Relaxed crystal structures

Fe2VS4 (P-1), relaxed in r2SCAN:
{"group": "P-1", "cell": {"a": 3.494, "b": 6.028, "c": 6.414, "alpha": 63.6, "beta": 74.94, "gamma": 88.87}, "sites": [["Fe", "2i", 0.302, 0.3008, 0.4661], ["V", "1a", 0, 0, 0], ["S", "2i", 0.102, 0.4454, 0.7663], ["S", "2i", 0.372, 0.0286, 0.2647]]}

Mn2VO4 (Fd-3m), relaxed in r2SCAN:
{"group": "Fd-3m", "origin": 2, "cell": {"a": 8.535}, "sites": [["Mn", "16c", 0, 0, 0], ["V", "8b", 0.375, 0.375, 0.375], ["O", "32e", 0.2504, 0.2504, 0.2504]]}

Mn2VO4 (Cm), relaxed in r2SCAN:
{"group": "Cm", "cell": {"a": 10.382, "b": 6.029, "c": 6.056, "beta": 125.49}, "sites": [["Mn", "2a", 0, 0, 0], ["Mn", "2a", 0.3701, 0, 0.6102], ["Mn", "4b", 0.1269, 0.246, 0.6187], ["V", "2a", 0.3753, 0, 0.1085], ["V", "2a", 0.7527, 0, 0.2249], ["O", "2a", 0.1279, 0, 0.4063], ["O", "2a", 0.1386, 0, 0.8807], ["O", "2a", 0.6251, 0, 0.3438], ["O", "2a", 0.6262, 0, 0.8377], ["O", "4b", 0.3615, 0.2279, 0.8704], ["O", "4b", 0.3868, 0.2384, 0.3597]]}

Co2VO4 (R3m), relaxed in r2SCAN:
{"group": "R3m", "cell": {"a": 5.848, "c": 14.565}, "sites": [["V", "3a", 0, 0, 0.998], ["V", "3a", 0, 0, 0.3716], ["Co", "3a", 0, 0, 0.6331], ["Co", "9b", 0.8297, 0.1703, 0.1694], ["O", "3a", 0, 0, 0.2476], ["O", "3a", 0, 0, 0.7623], ["O", "9b", 0.1643, 0.8357, 0.0806], ["O", "9b", 0.8451, 0.1549, 0.9233]]}

Fe2VO4 (Imm2), relaxed in r2SCAN:
{"group": "Imm2", "cell": {"a": 5.856, "b": 5.902, "c": 8.493}, "sites": [["Fe", "2a", 0, 0, 0.8706], ["Fe", "2b", 0, 0.5, 0.1294], ["V", "4d", 0, 0.2601, 0.5075], ["Fe", "4c", 0.2369, 0, 0.2569], ["O", "4d", 0, 0.2516, 0.2671], ["O", "4d", 0, 0.264, 0.7465], ["O", "4c", 0.2549, 0, 0.0164], ["O", "4c", 0.2318, 0, 0.4963]]}

Mn2VO4 (C2/m), relaxed in r2SCAN:
{"group": "C2/m", "cell": {"a": 10.609, "b": 5.868, "c": 5.847, "beta": 122.66}, "sites": [["Mn", "2a", 0, 0, 0], ["Mn", "2c", 0, 0, 0.5], ["Mn", "4i", 0.3827, 0, 0.6309], ["V", "4e", 0.25, 0.25, 0], ["O", "4i", 0.2469, 0, 0.2276], ["O", "4i", 0.2482, 0, 0.7717], ["O", "8j", 0.0191, 0.2212, 0.7686]]}

Mn2VO4 (C2/c), relaxed in r2SCAN:
{"group": "C2/c", "cell": {"a": 8.193, "b": 8.385, "c": 5.995, "beta": 131.67}, "sites": [["Mn", "4e", 0, 0.882, 0.25], ["V", "4b", 0, 0.5, 0], ["Mn", "4d", 0.25, 0.25, 0.5], ["O", "8f", 0.0145, 0.2642, 0.4972], ["O", "8f", 0.2751, 0.0154, 0.5376]]}

Mn2VO4 (Cmc21), relaxed in r2SCAN:
{"group": "Cmc2_1", "cell": {"a": 2.913, "b": 9.797, "c": 9.844}, "sites": [["Mn", "4a", 0, 0.3769, 0.25], ["Mn", "4a", 0, 0.131, 0.0788], ["V", "4a", 0, 0.1272, 0.4308], ["O", "4a", 0, 0.0382, 0.2681], ["O", "4a", 0, 0.4929, 0.0044], ["O", "4a", 0, 0.2148, 0.6126], ["O", "4a", 0, 0.2387, 0.8866]]}

Mn2VO4 (P-1), relaxed in r2SCAN:
{"group": "P-1", "cell": {"a": 5.91, "b": 5.918, "c": 6.001, "alpha": 117.96, "beta": 92.63, "gamma": 118.37}, "sites": [["Mn", "1a", 0, 0, 0], ["Mn", "1b", 0, 0, 0.5], ["Mn", "2i", 0.3809, 0.7508, 0.6176], ["V", "1c", 0, 0.5, 0], ["V", "1e", 0.5, 0.5, 0], ["O", "2i", 0.2025, 0.9745, 0.2413], ["O", "2i", 0.2312, 0.454, 0.2106], ["O", "2i", 0.2442, 0.5096, 0.7858], ["O", "2i", 0.2578, 0.0393, 0.7417]]}
